Relaxed point defects in ZnMg2S3 (Cmc21)

Each is one defect in a periodic cell, named by the atoms that it adds and removes. Nearby atoms may have rearranged, and its site needn't be the most stable one. Unless it was free, the lattice is the bulk crystal's, which may come from another functional.

One S vacancy (Mg24S35Zn12, charge +2), relaxed in r2SCAN:
71
Lattice="11.8673 0 0 0 0 12.7778 5.9336 -10.2753 6.3889" pbc="T T T"
S 11.871 -1.083 2.339
S 3.997 -1.208 2.423
S 7.847 -1.158 2.444
Mg 1.953 -2.297 3.224
Zn 5.939 -2.321 3.183
Mg 9.888 -2.298 3.184
Mg 7.897 -8.001 5.348
S 5.93 -2.336 5.525
S 11.867 -5.782 5.554
S 4.014 -5.667 5.639
S 7.847 -5.628 5.633
S 9.953 -2.235 5.629
S 13.781 -9.102 5.658
S 1.915 -2.251 5.653
Zn 5.912 -4.523 6.345
Zn 11.871 -7.957 6.356
Mg 15.832 -7.989 6.351
Mg 9.921 -4.568 6.365
Mg 13.823 -4.584 6.389
Mg 3.968 -1.196 6.416
Zn 11.87 -1.151 6.394
Mg 7.892 -1.15 6.374
S 11.864 -7.88 8.719
S 5.885 -4.476 8.707
S 11.899 -1.068 8.722
S 15.927 -7.991 8.819
S 9.98 -4.58 8.826
S 13.778 -4.609 8.838
S 4.002 -1.203 8.846
S 7.853 -1.19 8.828
Mg 13.848 -9.082 9.519
Mg 3.956 -5.665 9.619
Zn 11.883 -5.713 9.628
Mg 1.952 -2.294 9.604
Zn 5.918 -2.281 9.579
Mg 9.946 -2.226 9.562
Zn 5.474 -9.44 9.794
Mg 10.389 -9.386 9.797
Mg 7.886 -5.109 9.791
S 11.87 -5.792 11.946
S 5.945 -2.38 11.923
S 5.939 -9.193 11.99
S 13.773 -9.103 11.974
S 4.014 -5.681 12.042
S 1.906 -2.259 12.048
S 9.931 -2.274 12.014
S 9.934 -9.096 12.113
S 7.85 -5.703 12.095
Mg 3.974 -1.178 12.74
Zn 11.848 -1.16 12.747
Zn 11.91 -7.954 12.804
Mg 15.794 -7.996 12.791
Mg 9.941 -4.583 12.798
Mg 13.824 -4.587 12.787
Zn 5.901 -4.54 12.801
Mg 7.889 -1.161 12.77
Mg 7.892 -8.009 12.89
S 11.91 -7.909 15.129
S 5.902 -4.485 15.126
S 15.87 -8.027 15.225
S 9.979 -4.605 15.225
S 13.774 -4.597 15.228
S 7.861 -8.013 15.408
Mg 10.021 -9.17 15.939
Mg 7.892 -5.572 15.949
Zn 5.833 -9.211 15.976
Mg 13.833 -9.142 15.989
Mg 3.949 -5.694 15.973
Zn 11.886 -5.735 15.996
S 5.879 -9.249 18.329
S 9.982 -9.128 18.399

One S vacancy (Mg24S35Zn12, charge -2), relaxed in r2SCAN:
71
Lattice="11.8673 0 0 0 0 12.7778 5.9336 -10.2753 6.3889" pbc="T T T"
S 4.013 -1.182 2.448
S 7.851 -1.189 2.44
S 11.861 -0.932 2.44
Zn 5.932 -2.31 3.197
Mg 1.885 -2.199 3.245
Mg 9.964 -2.238 3.209
S 7.827 -5.68 5.533
S 5.892 -2.359 5.548
S 11.875 -5.786 5.553
S 3.973 -5.653 5.638
S 9.903 -2.303 5.636
S 1.781 -2.116 5.684
Mg 7.934 -8.003 6.28
Mg 3.893 -1.159 6.343
Zn 11.878 -7.985 6.364
Mg 15.865 -7.998 6.411
Zn 5.925 -4.563 6.364
Mg 9.875 -4.593 6.358
Mg 13.793 -4.453 6.374
Mg 7.902 -1.181 6.353
Zn 11.532 -0.52 6.5
S 8.015 -7.954 8.662
S 11.911 -7.933 8.718
S 5.947 -4.523 8.731
S 15.919 -8.039 8.841
S 9.962 -4.603 8.829
S 13.816 -4.609 8.843
S 4.01 -1.215 8.816
S 7.857 -1.193 8.83
S 11.871 -1.137 8.898
Mg 9.926 -9.109 9.552
Mg 13.878 -9.125 9.574
Mg 3.99 -5.751 9.61
Mg 7.921 -5.733 9.587
Zn 11.88 -5.734 9.557
Mg 1.957 -2.296 9.645
Zn 5.938 -2.324 9.559
Mg 9.915 -2.29 9.63
Zn 6.113 -8.605 10.171
S 11.9 -5.79 11.919
S 5.925 -2.395 11.92
S 9.889 -9.086 12.006
S 13.809 -9.114 12.022
S 7.889 -5.681 12.043
S 4.048 -5.838 12.068
S 1.935 -2.293 12.103
S 9.962 -2.257 12.084
Mg 7.559 -8.177 12.454
Mg 16.163 -8.392 12.67
Zn 11.863 -7.99 12.733
Zn 5.927 -4.614 12.74
Mg 13.893 -4.651 12.802
Mg 9.938 -4.597 12.781
Mg 3.982 -1.161 12.774
Mg 7.887 -1.181 12.772
Zn 11.882 -1.096 12.91
S 7.78 -8.073 15.045
S 11.863 -7.922 15.099
S 5.91 -4.493 15.107
S 15.887 -8.035 15.197
S 9.956 -4.604 15.224
S 13.782 -4.575 15.256
Mg 9.856 -9.128 15.838
Mg 7.875 -5.748 15.847
Mg 13.841 -9.125 15.934
Zn 5.907 -9.204 15.979
Mg 3.964 -5.722 15.957
Zn 11.866 -5.734 15.975
S 5.948 -9.207 18.328
S 9.984 -9.128 18.306
S 13.805 -9.117 18.401

One S vacancy (Mg24S35Zn12, charge -1, atomic moments summing to 0.5 μB), relaxed in r2SCAN:
71
Lattice="11.8673 0 0 0 0 12.7778 5.9336 -10.2753 6.3889" pbc="T T T"
S 4.018 -1.178 2.437
S 7.843 -1.178 2.428
S 11.866 -0.937 2.453
Zn 5.932 -2.313 3.187
Mg 1.921 -2.219 3.224
Mg 9.93 -2.239 3.194
S 11.873 -5.767 5.546
S 5.898 -2.364 5.541
S 3.979 -5.667 5.632
S 7.848 -5.677 5.582
S 9.941 -2.227 5.635
S 1.795 -2.114 5.672
Mg 7.915 -7.996 6.379
Zn 11.872 -7.968 6.361
Mg 15.861 -8 6.441
Zn 5.924 -4.564 6.362
Mg 9.9 -4.551 6.359
Mg 13.802 -4.475 6.371
Mg 3.922 -1.156 6.365
Mg 7.881 -1.176 6.366
Zn 11.693 -0.665 6.379
S 11.894 -7.915 8.717
S 5.933 -4.507 8.723
S 7.915 -8 8.801
S 9.958 -4.586 8.825
S 13.806 -4.593 8.838
S 4.01 -1.196 8.83
S 7.85 -1.186 8.833
S 11.861 -1.084 8.8
S 15.93 -8.055 8.891
Mg 9.931 -9.112 9.559
Mg 13.85 -9.121 9.576
Mg 3.983 -5.731 9.598
Mg 7.908 -5.7 9.569
Zn 11.877 -5.723 9.561
Mg 1.939 -2.267 9.614
Zn 5.933 -2.319 9.57
Mg 9.919 -2.263 9.611
Zn 6.04 -8.987 10.075
S 11.888 -5.791 11.92
S 5.926 -2.397 11.927
S 9.92 -9.097 12.011
S 13.811 -9.116 12.027
S 7.856 -5.721 12.022
S 4.049 -5.823 12.052
S 1.918 -2.278 12.079
S 9.969 -2.255 12.073
Mg 7.644 -8.179 12.505
Mg 16.104 -8.314 12.65
Zn 11.873 -7.978 12.762
Zn 5.926 -4.607 12.752
Mg 9.912 -4.611 12.769
Mg 13.879 -4.64 12.785
Mg 3.979 -1.155 12.76
Mg 7.887 -1.167 12.757
Zn 11.882 -1.089 12.883
S 7.794 -8.061 15.063
S 11.864 -7.915 15.118
S 5.92 -4.499 15.113
S 15.909 -8.054 15.162
S 9.948 -4.594 15.221
S 13.785 -4.577 15.242
Mg 9.861 -9.114 15.881
Mg 13.847 -9.118 15.936
Mg 3.968 -5.732 15.942
Mg 7.881 -5.743 15.888
Zn 5.931 -9.182 15.994
Zn 11.865 -5.723 15.969
S 5.948 -9.196 18.342
S 9.956 -9.102 18.352
S 13.804 -9.096 18.405

One Mg vacancy (Mg23S36Zn12, charge -2), relaxed in r2SCAN:
71
Lattice="11.8673 0 0 0 0 12.7778 5.9336 -10.2753 6.3889" pbc="T T T"
S 11.841 -1.082 2.343
S 4.018 -1.187 2.445
S 7.853 -1.181 2.441
Mg 1.945 -2.252 3.167
Zn 5.927 -2.306 3.199
Mg 9.907 -2.294 3.192
S 5.92 -2.33 5.547
S 9.97 -9.078 5.648
S 11.885 -5.782 5.552
S 4.02 -5.66 5.648
S 9.951 -2.273 5.647
S 1.92 -2.245 5.633
S 13.852 -9.074 5.663
S 7.839 -5.681 5.656
Zn 11.841 -8.025 6.35
Mg 15.978 -8.023 6.373
Zn 6.008 -4.558 6.352
Mg 9.852 -4.647 6.367
Mg 13.832 -4.583 6.383
Mg 7.897 -1.166 6.38
Mg 3.969 -1.133 6.387
Zn 11.858 -1.132 6.401
S 11.88 -7.917 8.736
S 5.925 -4.463 8.737
S 11.856 -1.076 8.742
S 15.887 -8.036 8.847
S 9.956 -4.601 8.839
S 13.791 -4.587 8.84
S 4.008 -1.158 8.837
S 7.853 -1.161 8.837
S 7.833 -8.033 8.865
Mg 9.854 -9.088 9.509
Mg 7.877 -5.754 9.517
Zn 5.995 -9.141 9.574
Mg 13.828 -9.116 9.567
Mg 3.99 -5.703 9.555
Zn 11.866 -5.739 9.572
Mg 1.953 -2.254 9.597
Zn 5.924 -2.294 9.594
Mg 9.906 -2.28 9.59
S 5.915 -9.231 11.948
S 11.878 -5.788 11.938
S 5.928 -2.346 11.946
S 9.965 -9.1 11.995
S 13.792 -9.101 12.031
S 4.02 -5.678 12.019
S 7.844 -5.65 12.002
S 1.922 -2.255 12.04
S 9.952 -2.266 12.036
Mg 7.892 -7.999 12.706
Zn 11.868 -1.026 12.738
Zn 11.861 -7.982 12.786
Mg 15.852 -8.008 12.781
Mg 9.902 -4.592 12.773
Mg 13.836 -4.573 12.771
Zn 5.94 -4.534 12.783
Mg 3.965 -1.064 12.752
Mg 7.904 -1.137 12.756
S 11.859 -7.924 15.132
S 5.939 -4.498 15.132
S 7.836 -8.031 15.155
S 15.877 -8.023 15.222
S 9.941 -4.628 15.223
S 13.789 -4.602 15.224
Mg 13.826 -9.106 16
Mg 3.982 -5.701 15.985
Zn 11.866 -5.737 15.989
Zn 5.942 -9.156 16.055
Mg 9.867 -9.091 16.051
Mg 7.881 -5.743 16.054
S 6.018 -9.189 18.322

One Zn vacancy (Mg24S36Zn11, charge -2), relaxed in r2SCAN:
71
Lattice="11.8673 0 0 0 0 12.7778 5.9336 -10.2753 6.3889" pbc="T T T"
S 11.866 -1.086 2.333
S 4.018 -1.182 2.456
S 7.848 -1.177 2.452
Zn 5.933 -2.296 3.192
Mg 1.892 -2.229 3.172
Mg 9.972 -2.229 3.168
S 11.872 -5.79 5.547
S 5.938 -2.362 5.549
S 4.025 -5.686 5.627
S 7.849 -5.68 5.632
S 1.918 -2.266 5.647
S 9.963 -2.266 5.643
Zn 11.869 -7.983 6.402
Zn 5.934 -4.555 6.399
Mg 9.905 -4.584 6.386
Mg 13.84 -4.586 6.383
Mg 3.964 -1.151 6.354
Mg 7.915 -1.152 6.352
Zn 11.874 -1.036 6.39
Mg 7.883 -8.017 6.469
Mg 15.866 -8.02 6.473
S 11.864 -7.929 8.744
S 5.928 -4.481 8.745
S 7.882 -8.002 8.831
S 15.848 -8.001 8.835
S 9.953 -4.59 8.837
S 13.782 -4.58 8.832
S 4.019 -1.17 8.819
S 7.847 -1.166 8.816
S 11.862 -1.07 8.761
Mg 9.848 -9.082 9.553
Mg 13.882 -9.08 9.555
Mg 3.964 -5.759 9.553
Mg 7.895 -5.76 9.551
Zn 11.871 -5.739 9.562
Mg 1.954 -2.261 9.574
Zn 5.933 -2.306 9.579
Mg 9.906 -2.267 9.573
S 5.941 -9.226 11.934
S 11.873 -5.776 11.93
S 5.94 -2.342 11.936
S 9.962 -9.094 12.03
S 13.784 -9.094 12.033
S 4.018 -5.665 12.03
S 7.86 -5.667 12.03
S 1.933 -2.251 12.015
S 9.943 -2.256 12.012
Mg 7.833 -8.044 12.721
Mg 15.915 -8.043 12.717
Zn 11.873 -7.974 12.771
Mg 9.907 -4.576 12.775
Mg 13.837 -4.574 12.774
Zn 5.941 -4.549 12.761
Mg 3.971 -1.148 12.786
Mg 7.91 -1.147 12.784
Zn 11.873 -1.131 12.858
S 11.865 -7.914 15.13
S 5.931 -4.491 15.123
S 7.853 -8.02 15.205
S 15.882 -8.024 15.203
S 9.94 -4.607 15.23
S 13.792 -4.604 15.228
Zn 5.933 -9.151 15.979
Mg 9.896 -9.113 15.957
Mg 13.836 -9.11 15.96
Mg 3.976 -5.707 15.96
Mg 7.887 -5.704 15.963
Zn 11.866 -5.719 15.969
S 5.941 -9.216 18.309
S 9.952 -9.102 18.401
S 13.791 -9.097 18.406

One Zn vacancy (Mg24S36Zn11, charge -1, atomic moments summing to 0.6 μB), relaxed in r2SCAN:
71
Lattice="11.8673 0 0 0 0 12.7778 5.9336 -10.2753 6.3889" pbc="T T T"
S 11.873 -1.094 2.341
S 4.023 -1.181 2.446
S 7.844 -1.181 2.446
Zn 5.931 -2.302 3.196
Mg 1.937 -2.241 3.189
Mg 9.934 -2.239 3.186
S 11.874 -5.792 5.548
S 5.94 -2.368 5.549
S 4.02 -5.689 5.631
S 7.853 -5.679 5.63
S 1.924 -2.26 5.649
S 9.95 -2.267 5.645
Mg 7.895 -8.009 6.438
Zn 11.87 -7.983 6.393
Mg 15.869 -8.017 6.446
Zn 5.934 -4.558 6.392
Mg 9.91 -4.591 6.386
Mg 13.836 -4.588 6.385
Mg 3.977 -1.156 6.37
Mg 7.901 -1.156 6.372
Zn 11.868 -1.095 6.381
S 11.867 -7.918 8.739
S 5.933 -4.481 8.739
S 11.865 -1.06 8.745
S 7.891 -8.012 8.827
S 15.836 -8.004 8.846
S 9.95 -4.595 8.838
S 13.783 -4.591 8.836
S 4.016 -1.173 8.828
S 7.849 -1.171 8.829
Mg 9.877 -9.106 9.563
Mg 13.849 -9.112 9.574
Mg 3.977 -5.726 9.567
Mg 7.888 -5.739 9.559
Zn 11.866 -5.731 9.573
Mg 1.955 -2.264 9.575
Zn 5.931 -2.305 9.583
Mg 9.91 -2.267 9.574
S 5.928 -9.246 11.942
S 11.875 -5.782 11.933
S 5.943 -2.352 11.936
S 9.96 -9.102 12.026
S 13.776 -9.1 12.034
S 4.013 -5.664 12.03
S 7.86 -5.661 12.026
S 1.921 -2.238 12.026
S 9.958 -2.242 12.025
Mg 7.862 -8.025 12.708
Mg 15.872 -8.025 12.718
Zn 11.868 -7.973 12.777
Mg 9.916 -4.574 12.772
Mg 13.83 -4.57 12.775
Zn 5.938 -4.548 12.769
Mg 3.979 -1.149 12.776
Mg 7.904 -1.146 12.776
Zn 11.873 -1.099 12.828
S 11.866 -7.905 15.131
S 5.933 -4.489 15.123
S 7.85 -8.024 15.187
S 15.88 -8.023 15.195
S 9.945 -4.595 15.226
S 13.787 -4.596 15.228
Zn 5.931 -9.141 15.968
Mg 9.9 -9.113 15.952
Mg 13.831 -9.112 15.96
Mg 3.978 -5.7 15.959
Mg 7.889 -5.702 15.957
Zn 11.863 -5.716 15.973
S 5.947 -9.206 18.305
S 9.953 -9.1 18.4
S 13.799 -9.091 18.412

One interstitial S atom (Mg24S37Zn12, charge -2), loosely relaxed in r2SCAN:
73
Lattice="11.8673 0 0 0 0 12.7778 5.9336 -10.2753 6.3889" pbc="T T T"
S 11.853 -1.123 2.315
S 4.038 -1.273 2.489
S 7.815 -1.267 2.485
Zn 5.93 -2.43 3.23
Mg 1.942 -2.29 3.187
Mg 9.901 -2.295 3.189
S 3.873 -5.611 5.422
S 7.973 -5.606 5.434
S 11.861 -5.767 5.535
S 5.927 -2.415 5.575
S 1.917 -2.231 5.647
S 9.938 -2.234 5.647
S 9.857 -9.002 5.706
S 13.861 -9 5.708
Zn 11.86 -7.978 6.386
Mg 9.909 -4.577 6.362
Mg 13.813 -4.575 6.357
Zn 11.862 -1.128 6.407
Zn 5.925 -4.657 6.463
Mg 4 -1.201 6.462
Mg 7.854 -1.201 6.462
Mg 7.714 -7.872 6.555
Mg 15.999 -7.87 6.553
S 5.92 -6.616 7.7
S 11.852 -7.96 8.748
S 11.851 -1.137 8.74
S 9.882 -4.669 8.815
S 13.833 -4.662 8.81
S 5.923 -3.978 8.932
S 3.944 -1.015 8.899
S 7.897 -1.012 8.899
S 8.036 -8.297 9.048
S 15.671 -8.292 9.053
Mg 4.208 -5.773 9.361
Mg 7.634 -5.779 9.364
Zn 11.86 -5.757 9.534
Zn 5.917 -9.189 9.567
Mg 1.986 -2.315 9.555
Mg 9.851 -2.318 9.555
Mg 10.046 -9.271 9.711
Mg 13.66 -9.269 9.71
Zn 5.918 -1.942 9.772
S 5.926 -9.245 11.942
S 11.862 -5.807 11.9
S 4.033 -5.669 11.894
S 7.809 -5.666 11.902
S 9.92 -2.256 12.003
S 1.934 -2.25 12.004
S 9.997 -9.142 12.133
S 13.717 -9.144 12.132
S 5.926 -2.196 12.081
Mg 15.825 -8.001 12.642
Mg 7.889 -8 12.652
Mg 9.873 -4.6 12.664
Mg 13.846 -4.594 12.666
Zn 5.918 -4.491 12.656
Zn 11.861 -1.137 12.727
Mg 3.919 -1.056 12.827
Mg 7.936 -1.057 12.823
Zn 11.86 -7.954 12.87
S 5.92 -4.528 15.018
S 7.801 -8.008 15.113
S 15.906 -8.013 15.109
S 9.96 -4.591 15.113
S 13.741 -4.587 15.113
S 11.851 -7.887 15.206
Mg 3.937 -5.689 15.826
Mg 7.898 -5.688 15.837
Zn 5.918 -9.185 15.917
Mg 9.817 -8.994 16.038
Mg 13.888 -8.991 16.038
Zn 11.849 -5.686 15.965
S 5.922 -9.273 18.236

One interstitial S atom (Mg24S37Zn12, charge -1, atomic moments summing to 0.7 μB), loosely relaxed in r2SCAN:
73
Lattice="11.8673 0 0 0 0 12.7778 5.9336 -10.2753 6.3889" pbc="T T T"
S 11.853 -1.15 2.32
S 4.029 -1.265 2.452
S 7.816 -1.26 2.451
Zn 5.924 -2.397 3.192
Mg 1.949 -2.304 3.184
Mg 9.89 -2.305 3.185
S 11.859 -5.768 5.537
S 3.94 -5.585 5.498
S 7.912 -5.583 5.5
S 5.925 -2.348 5.544
S 1.914 -2.232 5.642
S 9.939 -2.233 5.642
S 9.871 -9.007 5.688
S 13.848 -9.008 5.691
Zn 11.862 -7.971 6.384
Mg 9.914 -4.565 6.372
Mg 13.805 -4.565 6.368
Zn 5.926 -4.548 6.404
Mg 3.976 -1.162 6.43
Mg 7.876 -1.164 6.429
Zn 11.861 -1.132 6.415
Mg 7.757 -7.885 6.523
Mg 15.96 -7.886 6.529
S 5.923 -6.599 7.807
S 11.851 -7.947 8.741
S 9.887 -4.666 8.822
S 13.83 -4.661 8.816
S 5.917 -4.058 8.828
S 11.852 -1.12 8.75
S 3.941 -1.042 8.872
S 7.899 -1.039 8.871
S 7.99 -8.305 9.004
S 15.72 -8.312 9.01
Mg 4.133 -5.798 9.425
Mg 7.707 -5.794 9.426
Zn 5.924 -9.269 9.621
Zn 11.861 -5.751 9.55
Mg 1.97 -2.315 9.565
Mg 9.867 -2.317 9.566
Mg 10.034 -9.263 9.674
Mg 13.67 -9.262 9.675
Zn 5.919 -1.96 9.672
S 11.86 -5.795 11.908
S 4.031 -5.674 11.918
S 7.814 -5.668 11.922
S 5.925 -9.24 11.967
S 9.925 -2.251 12.011
S 1.928 -2.25 12.01
S 5.924 -2.247 11.988
S 9.98 -9.113 12.098
S 13.734 -9.115 12.098
Mg 7.886 -7.993 12.696
Mg 15.829 -7.997 12.696
Mg 9.878 -4.593 12.695
Mg 13.84 -4.592 12.693
Zn 5.921 -4.509 12.676
Zn 11.862 -1.13 12.738
Zn 11.86 -7.949 12.844
Mg 3.934 -1.075 12.786
Mg 7.916 -1.078 12.786
S 5.917 -4.517 15.033
S 9.95 -4.611 15.148
S 13.757 -4.609 15.145
S 7.803 -8.004 15.153
S 15.904 -8.012 15.156
S 11.85 -7.898 15.182
Zn 5.922 -9.179 15.946
Mg 3.954 -5.688 15.868
Mg 7.881 -5.683 15.871
Mg 9.833 -9.011 16.021
Mg 13.869 -9.01 16.023
Zn 11.853 -5.705 15.965
S 5.924 -9.24 18.28

One interstitial Mg atom (Mg25S36Zn12, charge +2), relaxed in r2SCAN:
73
Lattice="11.8673 0 0 0 0 12.7778 5.9336 -10.2753 6.3889" pbc="T T T"
S 7.843 -1.41 2.328
S 11.834 -1.033 2.338
S 4.01 -1.164 2.429
Zn 5.863 -2.382 3.145
Mg 9.947 -2.34 3.157
Mg 1.938 -2.232 3.197
S 11.883 -5.783 5.55
S 5.939 -2.325 5.482
S 7.86 -5.678 5.557
S 9.948 -2.219 5.597
S 9.973 -9.079 5.659
S 13.789 -9.129 5.711
S 4.036 -5.662 5.693
S 1.913 -2.257 5.651
Mg 7.89 -7.992 6.348
Mg 9.893 -4.564 6.275
Zn 5.998 -4.51 6.29
Mg 7.895 -1.145 6.329
Zn 11.879 -7.953 6.379
Mg 15.843 -7.996 6.4
Mg 13.83 -4.58 6.374
Mg 3.972 -1.161 6.366
Zn 11.871 -1.13 6.388
S 6.104 -4.378 8.636
S 9.876 -4.533 8.741
S 11.88 -1.068 8.728
S 7.824 -8.014 8.808
S 11.938 -7.887 8.802
S 4.008 -1.181 8.816
S 7.851 -1.093 8.777
S 15.775 -7.965 8.915
S 13.806 -4.681 8.894
Mg 13.81 -9.432 9.333
Mg 4.22 -5.538 9.376
Zn 11.675 -5.611 9.467
Zn 5.951 -2.224 9.543
Mg 9.893 -2.204 9.529
Zn 5.925 -9.146 9.604
Mg 9.888 -9.116 9.559
Mg 7.908 -5.711 9.568
Mg 1.958 -2.261 9.591
Mg 13.856 -6.852 10.585
S 5.952 -9.218 11.932
S 13.8 -9.015 11.877
S 11.947 -5.807 11.88
S 3.901 -5.74 11.889
S 5.893 -2.393 11.877
S 9.952 -9.099 12.004
S 7.843 -5.693 12.009
S 9.987 -2.282 11.967
S 1.917 -2.212 12.03
Mg 9.902 -4.581 12.743
Zn 5.947 -4.543 12.739
Mg 7.898 -1.245 12.666
Mg 15.916 -8.051 12.84
Mg 7.901 -8.025 12.786
Zn 11.816 -8.028 12.832
Mg 3.982 -1.134 12.763
Zn 11.857 -1.096 12.771
Mg 13.843 -4.471 12.859
S 11.88 -7.93 15.134
S 5.867 -4.555 15.062
S 7.849 -8.052 15.219
S 9.97 -4.655 15.175
S 15.877 -8.028 15.253
S 13.78 -4.586 15.264
Mg 7.874 -5.712 15.893
Zn 5.937 -9.164 15.988
Mg 9.905 -9.126 15.979
Mg 13.83 -9.097 16.026
Mg 3.949 -5.712 16.018
Zn 11.869 -5.747 15.973
S 5.918 -9.195 18.335

One interstitial Mg atom (Mg25S36Zn12, charge +1, atomic moments summing to 0.4 μB), loosely relaxed in r2SCAN:
73
Lattice="11.8673 0 0 0 0 12.7778 5.9336 -10.2753 6.3889" pbc="T T T"
S 11.894 -1.121 2.314
S 4.035 -1.182 2.422
S 7.853 -1.246 2.389
Mg 1.982 -2.268 3.184
Zn 5.924 -2.327 3.175
Mg 9.924 -2.291 3.154
S 11.857 -5.773 5.54
S 5.936 -2.352 5.517
S 4.008 -5.669 5.641
S 7.839 -5.672 5.602
S 1.931 -2.231 5.62
S 9.95 -2.231 5.6
Mg 15.886 -8.025 6.303
Mg 9.883 -4.564 6.32
Mg 13.817 -4.556 6.343
Zn 5.937 -4.533 6.349
Mg 7.904 -7.997 6.359
Zn 11.871 -7.957 6.366
Mg 3.983 -1.159 6.375
Mg 7.892 -1.182 6.367
Zn 11.876 -1.128 6.366
S 16.036 -8.13 8.715
S 11.888 -7.888 8.738
S 5.924 -4.478 8.698
S 11.854 -1.05 8.702
S 7.904 -8.033 8.805
S 9.843 -4.551 8.78
S 13.742 -4.546 8.795
S 4.022 -1.164 8.817
S 7.831 -1.163 8.808
Mg 13.931 -9.198 9.363
Mg 3.996 -5.758 9.401
Zn 11.743 -5.616 9.386
Zn 6.035 -9.223 9.522
Mg 9.937 -9.127 9.541
Mg 1.952 -2.225 9.541
Mg 9.897 -2.226 9.543
Mg 7.836 -5.716 9.556
Zn 5.923 -2.309 9.559
Mg 13.737 -6.84 10.905
S 5.971 -9.232 11.886
S 11.864 -5.751 11.924
S 5.924 -2.383 11.903
S 9.952 -9.103 11.997
S 13.785 -9.078 11.993
S 3.951 -5.701 11.976
S 7.823 -5.682 12.005
S 1.938 -2.204 11.991
S 9.966 -2.248 11.987
Mg 7.891 -1.185 12.718
Mg 15.943 -8.056 12.812
Mg 7.895 -8.016 12.75
Zn 5.932 -4.537 12.791
Mg 9.844 -4.547 12.759
Mg 4 -1.135 12.751
Zn 11.878 -1.106 12.756
Zn 11.776 -8.02 12.871
Mg 13.841 -4.444 12.857
S 5.918 -4.506 15.117
S 7.851 -8.031 15.189
S 15.882 -8.036 15.231
S 11.868 -7.91 15.157
S 9.95 -4.623 15.193
S 13.793 -4.608 15.255
Zn 5.946 -9.16 15.949
Mg 7.884 -5.71 15.936
Mg 9.894 -9.123 15.966
Mg 13.825 -9.129 15.983
Mg 3.979 -5.709 15.98
Zn 11.857 -5.715 15.978
S 5.972 -9.223 18.279
S 9.967 -9.086 18.405
S 13.784 -9.106 18.428

One interstitial Zn atom (Mg24S36Zn13, charge +1, atomic moments summing to 0.6 μB), loosely relaxed in r2SCAN:
73
Lattice="11.8673 0 0 0 0 12.7778 5.9336 -10.2753 6.3889" pbc="T T T"
S 7.848 -1.212 2.446
S 11.846 -1.059 2.352
S 4.025 -1.178 2.455
Zn 5.93 -2.323 3.218
Mg 9.907 -2.29 3.203
Mg 1.951 -2.25 3.186
S 11.858 -5.774 5.543
S 4.077 -5.64 5.611
S 5.943 -2.336 5.556
S 1.923 -2.204 5.638
S 9.962 -2.242 5.648
S 7.864 -5.671 5.655
Zn 11.838 -8.001 6.294
Mg 15.873 -8.005 6.284
Mg 13.859 -4.529 6.278
Mg 7.892 -7.995 6.389
Mg 9.908 -4.567 6.383
Zn 5.97 -4.513 6.385
Mg 7.905 -1.174 6.416
Mg 3.99 -1.141 6.396
Zn 11.864 -1.109 6.404
Zn 13.841 -6.865 7.822
S 5.952 -4.475 8.737
S 11.862 -1.071 8.745
S 7.828 -8.017 8.843
S 15.824 -8.006 8.842
S 11.876 -7.925 8.782
S 9.941 -4.596 8.84
S 4.019 -1.185 8.844
S 13.785 -4.617 8.854
S 7.851 -1.19 8.852
Zn 5.963 -9.19 9.626
Mg 9.847 -9.152 9.61
Mg 7.887 -5.686 9.6
Zn 5.936 -2.3 9.606
Mg 9.908 -2.264 9.597
Mg 1.957 -2.216 9.61
Mg 13.819 -9.244 9.694
Zn 11.778 -5.687 9.692
Mg 4.062 -5.644 9.673
S 5.932 -2.372 11.945
S 5.926 -9.196 11.953
S 9.954 -9.086 12.04
S 11.875 -5.784 11.987
S 7.852 -5.67 12.042
S 1.917 -2.258 12.048
S 9.962 -2.262 12.039
S 13.791 -9.106 12.097
S 4.019 -5.677 12.083
Mg 7.893 -7.995 12.789
Zn 11.865 -7.978 12.811
Mg 15.849 -8.005 12.822
Mg 9.901 -4.58 12.8
Mg 13.833 -4.573 12.814
Zn 5.948 -4.541 12.806
Mg 3.982 -1.175 12.786
Mg 7.898 -1.192 12.773
Zn 11.865 -1.127 12.785
S 11.857 -7.918 15.15
S 5.945 -4.49 15.139
S 7.845 -8.028 15.232
S 9.946 -4.611 15.241
S 15.886 -8.033 15.263
S 13.782 -4.587 15.255
Mg 13.818 -9.135 15.95
Mg 3.987 -5.687 15.946
Zn 5.939 -9.161 15.978
Mg 9.897 -9.126 15.966
Mg 7.89 -5.702 15.984
Zn 11.862 -5.727 15.964
S 5.958 -9.222 18.327
S 9.933 -9.119 18.425
S 13.781 -9.146 18.404
